Relaxed structures: Cs2TiF6

Films of Cs2TiF6 with (110) faces were cut to different thicknesses. Each has the bulk's composition, and bare surfaces. The in-plane lattice was held at the bulk's, and all atoms relaxed.

Cs2TiF6 (Fm-3m), relaxed in HSE06:
{"group": "Fm-3m", "cell": {"a": 9.189}, "sites": [["Cs", "8c", 0.25, 0.25, 0.25], ["F", "24e", 0, 0, 0.2032], ["Ti", "4a", 0, 0, 0]]}

Cs2TiF6 (Fm-3m), relaxed in PBEsol:
{"group": "Fm-3m", "cell": {"a": 8.994}, "sites": [["Cs", "8c", 0.25, 0.25, 0.25], ["F", "24e", 0, 0, 0.2083], ["Ti", "4a", 0, 0, 0]]}

Cs2TiF6 (Fm-3m), relaxed in r2SCAN+D3(BJ)-ATM+SOC:
{"group": "Fm-3m", "cell": {"a": 8.973}, "sites": [["Cs", "8c", 0.25, 0.25, 0.25], ["F", "24e", 0, 0, 0.2087], ["Ti", "4a", 0, 0, 0]]}

The (110) surface of Cs2TiF6 (Fm-3m), 6.4 Å film, relaxed in HSE06:
18
Lattice="6.4981 0 0 0 9.1898 0 0 0 18.8287" pbc="T T F"
F 1.865 4.595 6.675
F 4.633 4.595 6.675
Cs 0 2.434 7.883
Ti 3.249 4.595 7.89
Cs 0 6.756 7.883
F 3.249 2.728 7.958
F 3.249 6.462 7.958
F 1.951 4.595 9.279
F 4.547 4.595 9.279
F 1.298 0 9.549
F 5.2 0 9.549
Ti 0 0 10.939
F 0 1.867 10.87
Cs 3.249 2.161 10.945
Cs 3.249 7.029 10.945
F 0 7.323 10.87
F 1.384 0 12.154
F 5.114 0 12.154

The (110) surface of Cs2TiF6 (Fm-3m), 6.4 Å film, relaxed in PBEsol:
18
Lattice="6.3598 0 0 0 8.9941 0 0 0 18.8287" pbc="T T F"
F 1.789 4.497 6.672
F 4.57 4.497 6.672
Cs 0 2.376 7.93
Ti 3.18 4.497 7.884
Cs 0 6.618 7.93
F 3.18 2.624 7.958
F 3.18 6.37 7.958
F 1.88 4.497 9.286
F 4.479 4.497 9.286
F 1.299 0 9.543
F 5.06 0 9.543
Ti 0 0 10.945
F 0 1.873 10.87
Cs 3.18 2.121 10.899
Cs 3.18 6.873 10.899
F 0 7.121 10.87
F 1.391 0 12.156
F 4.969 0 12.156

The (110) surface of Cs2TiF6 (Fm-3m), 6.4 Å film, relaxed in r2SCAN:
18
Lattice="6.3881 0 0 0 9.0342 0 0 0 18.8287" pbc="T T F"
F 1.808 4.517 6.649
F 4.58 4.517 6.649
Cs 0 2.367 7.9
F 3.194 2.643 7.943
Ti 3.194 4.517 7.866
F 3.194 6.391 7.943
Cs 0 6.667 7.9
F 1.89 4.517 9.264
F 4.498 4.517 9.264
F 1.304 0 9.565
F 5.084 0 9.565
F 0 1.874 10.885
Cs 3.194 2.15 10.929
Cs 3.194 6.885 10.929
F 0 7.16 10.885
Ti 0 0 10.963
F 1.386 0 12.18
F 5.002 0 12.18

The (110) surface of Cs2TiF6 (Fm-3m), 6.4 Å film, relaxed in r2SCAN+D3(BJ)-ATM+SOC:
18
Lattice="6.3452 0 0 0 8.9734 0 0 0 18.8287" pbc="T T F"
F 1.788 4.487 6.641
F 4.557 4.487 6.641
Cs 0 2.333 7.893
F 3.173 2.613 7.939
Ti 3.173 4.487 7.859
F 3.173 6.36 7.939
Cs 0 6.641 7.893
F 1.868 4.487 9.256
F 4.477 4.487 9.256
F 1.305 0 9.573
F 5.041 0 9.573
F 0 1.873 10.89
Cs 3.173 2.154 10.936
Cs 3.173 6.82 10.936
F 0 7.1 10.89
Ti 0 0 10.97
F 1.384 0 12.188
F 4.961 0 12.188

The (110) surface of Cs2TiF6 (Fm-3m), 9.5 Å film, relaxed in HSE06:
27
Lattice="6.4981 0 0 0 9.1898 0 0 0 22.0086" pbc="T T F"
F 1.863 4.595 6.562
F 4.635 4.595 6.562
Ti 3.249 4.595 7.773
Cs 0 2.462 7.894
F 3.249 2.73 7.863
F 3.249 6.46 7.863
Cs 0 6.728 7.894
F 1.936 4.595 9.153
F 4.562 4.595 9.153
F 1.31 0 9.675
F 5.188 0 9.675
Ti 0 0 11.004
F 0 1.87 11.004
Cs 3.249 2.343 11.004
Cs 3.249 6.846 11.004
F 0 7.32 11.004
F 1.31 0 12.334
F 5.188 0 12.334
F 1.936 4.595 12.855
F 4.562 4.595 12.855
Cs 0 2.462 14.115
F 3.249 2.73 14.146
F 3.249 6.46 14.146
Cs 0 6.728 14.115
Ti 3.249 4.595 14.236
F 1.863 4.595 15.447
F 4.635 4.595 15.447

The (110) surface of Cs2TiF6 (Fm-3m), 9.5 Å film, relaxed in PBEsol:
27
Lattice="6.3598 0 0 0 8.9941 0 0 0 22.0086" pbc="T T F"
F 1.788 4.497 6.606
F 4.572 4.497 6.606
Ti 3.18 4.497 7.815
F 3.18 2.627 7.912
F 3.18 6.367 7.912
Cs 0 2.406 7.959
Cs 0 6.588 7.959
F 1.865 4.497 9.207
F 4.494 4.497 9.207
F 1.313 0 9.67
F 5.046 0 9.67
Ti 0 0 11.004
F 0 1.877 11.004
Cs 3.18 2.3 11.004
Cs 3.18 6.694 11.004
F 0 7.117 11.004
F 1.313 0 12.338
F 5.046 0 12.338
F 1.865 4.497 12.802
F 4.494 4.497 12.802
Cs 0 2.406 14.049
Cs 0 6.588 14.049
F 3.18 2.627 14.097
F 3.18 6.367 14.097
Ti 3.18 4.497 14.193
F 1.788 4.497 15.403
F 4.572 4.497 15.403

The (110) surface of Cs2TiF6 (Fm-3m), 9.5 Å film, relaxed in r2SCAN:
27
Lattice="6.3881 0 0 0 9.0342 0 0 0 22.0086" pbc="T T F"
F 1.805 4.517 6.578
F 4.583 4.517 6.578
Ti 3.194 4.517 7.793
Cs 0 2.397 7.92
F 3.194 2.645 7.886
F 3.194 6.389 7.886
Cs 0 6.637 7.92
F 1.878 4.517 9.181
F 4.51 4.517 9.181
F 1.315 0 9.67
F 5.073 0 9.67
Ti 0 0 11.004
F 0 1.876 11.004
Cs 3.194 2.306 11.004
Cs 3.194 6.728 11.004
F 0 7.158 11.004
F 1.315 0 12.338
F 5.073 0 12.338
F 1.878 4.517 12.828
F 4.51 4.517 12.828
Cs 0 2.397 14.088
F 3.194 2.645 14.122
F 3.194 6.389 14.122
Cs 0 6.637 14.088
Ti 3.194 4.517 14.216
F 1.805 4.517 15.431
F 4.583 4.517 15.431

The (110) surface of Cs2TiF6 (Fm-3m), 9.5 Å film, relaxed in r2SCAN+D3(BJ)-ATM+SOC:
27
Lattice="6.3452 0 0 0 8.9734 0 0 0 22.0086" pbc="T T F"
F 1.786 4.487 6.578
F 4.559 4.487 6.578
Ti 3.173 4.487 7.795
Cs 0 2.363 7.917
F 3.173 2.615 7.888
F 3.173 6.359 7.888
Cs 0 6.61 7.917
F 1.857 4.487 9.182
F 4.488 4.487 9.182
F 1.315 0 9.671
F 5.03 0 9.671
Ti 0 0 11.004
F 0 1.875 11.004
Cs 3.173 2.295 11.004
Cs 3.173 6.678 11.004
F 0 7.099 11.004
F 1.315 0 12.338
F 5.03 0 12.338
F 1.857 4.487 12.827
F 4.488 4.487 12.827
Cs 0 2.363 14.092
F 3.173 2.615 14.12
F 3.173 6.359 14.12
Cs 0 6.61 14.092
Ti 3.173 4.487 14.214
F 1.786 4.487 15.43
F 4.559 4.487 15.43

The (110) surface of Cs2TiF6 (Fm-3m), 12.7 Å film, relaxed in HSE06:
36
Lattice="6.4981 0 0 0 9.1898 0 0 0 25.1885" pbc="T T F"
F 1.866 4.595 6.562
F 4.632 4.595 6.562
Cs 0 2.449 7.833
Ti 3.249 4.595 7.779
Cs 0 6.741 7.833
F 3.249 2.73 7.865
F 3.249 6.46 7.865
F 1.938 4.595 9.158
F 4.56 4.595 9.158
F 1.306 0 9.567
F 5.192 0 9.567
Ti 0 0 10.902
F 0 1.868 10.911
F 0 7.321 10.911
Cs 3.249 2.326 10.992
Cs 3.249 6.863 10.992
F 1.325 0 12.214
F 5.173 0 12.214
F 1.924 4.595 12.974
F 4.574 4.595 12.974
Cs 0 2.268 14.196
Cs 0 6.921 14.196
F 3.249 2.727 14.277
Ti 3.249 4.595 14.286
F 3.249 6.463 14.277
F 1.943 4.595 15.622
F 4.556 4.595 15.622
F 1.311 0 16.031
F 5.187 0 16.031
F 0 1.865 17.324
F 0 7.325 17.324
Ti 0 0 17.41
Cs 3.249 2.146 17.356
Cs 3.249 7.043 17.356
F 1.383 0 18.626
F 5.115 0 18.626

The (110) surface of Cs2TiF6 (Fm-3m), 12.7 Å film, relaxed in PBEsol:
36
Lattice="6.3598 0 0 0 8.9941 0 0 0 25.1885" pbc="T T F"
F 1.791 4.497 6.637
F 4.569 4.497 6.637
Cs 0 2.397 7.94
F 3.18 2.627 7.946
Ti 3.18 4.497 7.852
F 3.18 6.367 7.946
Cs 0 6.597 7.94
F 1.867 4.497 9.241
F 4.493 4.497 9.241
F 1.31 0 9.604
F 5.05 0 9.604
Ti 0 0 10.945
F 0 1.874 10.954
Cs 3.18 2.278 11.017
Cs 3.18 6.716 11.017
F 0 7.12 10.954
F 1.33 0 12.26
F 5.03 0 12.26
F 1.85 4.497 12.929
F 4.51 4.497 12.929
Cs 0 2.219 14.171
F 3.18 2.623 14.235
Ti 3.18 4.497 14.244
F 3.18 6.372 14.235
Cs 0 6.775 14.171
F 1.87 4.497 15.584
F 4.49 4.497 15.584
F 1.313 0 15.947
F 5.047 0 15.947
F 0 1.87 17.243
Cs 3.18 2.1 17.248
Cs 3.18 6.894 17.248
F 0 7.124 17.243
Ti 0 0 17.337
F 1.389 0 18.552
F 4.971 0 18.552

The (110) surface of Cs2TiF6 (Fm-3m), 12.7 Å film, relaxed in r2SCAN:
36
Lattice="6.3881 0 0 0 9.0342 0 0 0 25.1885" pbc="T T F"
F 1.809 4.517 6.59
F 4.579 4.517 6.59
Ti 3.194 4.517 7.811
Cs 0 2.395 7.896
F 3.194 2.645 7.903
F 3.194 6.389 7.903
Cs 0 6.639 7.896
F 1.88 4.517 9.198
F 4.509 4.517 9.198
F 1.314 0 9.605
F 5.075 0 9.605
Ti 0 0 10.945
F 0 1.875 10.95
F 0 7.16 10.95
Cs 3.194 2.286 11.004
Cs 3.194 6.749 11.004
F 1.328 0 12.263
F 5.06 0 12.263
F 1.866 4.517 12.926
F 4.522 4.517 12.926
Cs 0 2.232 14.184
F 3.194 2.643 14.239
Ti 3.194 4.517 14.243
F 3.194 6.392 14.239
Cs 0 6.803 14.184
F 1.88 4.517 15.583
F 4.508 4.517 15.583
F 1.314 0 15.991
F 5.074 0 15.991
F 0 1.872 17.286
Cs 3.194 2.122 17.292
Cs 3.194 6.912 17.292
F 0 7.162 17.286
Ti 0 0 17.378
F 1.385 0 18.598
F 5.003 0 18.598

The (110) surface of Cs2TiF6 (Fm-3m), 12.7 Å film, relaxed in r2SCAN+D3(BJ)-ATM+SOC:
36
Lattice="6.3452 0 0 0 8.9734 0 0 0 25.1885" pbc="T T F"
F 1.789 4.487 6.594
F 4.556 4.487 6.594
Ti 3.173 4.487 7.816
Cs 0 2.367 7.902
F 3.173 2.615 7.908
F 3.173 6.358 7.908
Cs 0 6.606 7.902
F 1.858 4.487 9.203
F 4.487 4.487 9.203
F 1.314 0 9.617
F 5.032 0 9.617
Ti 0 0 10.957
F 0 1.874 10.961
Cs 3.173 2.274 11.009
Cs 3.173 6.699 11.009
F 0 7.1 10.961
F 1.328 0 12.273
F 5.017 0 12.273
F 1.844 4.487 12.915
F 4.501 4.487 12.915
Cs 0 2.212 14.179
F 3.173 2.613 14.227
Ti 3.173 4.487 14.232
F 3.173 6.36 14.227
Cs 0 6.761 14.179
F 1.859 4.487 15.572
F 4.486 4.487 15.572
F 1.315 0 15.986
F 5.031 0 15.986
F 0 1.872 17.28
Cs 3.173 2.12 17.286
Cs 3.173 6.854 17.286
F 0 7.102 17.28
Ti 0 0 17.372
F 1.383 0 18.594
F 4.962 0 18.594
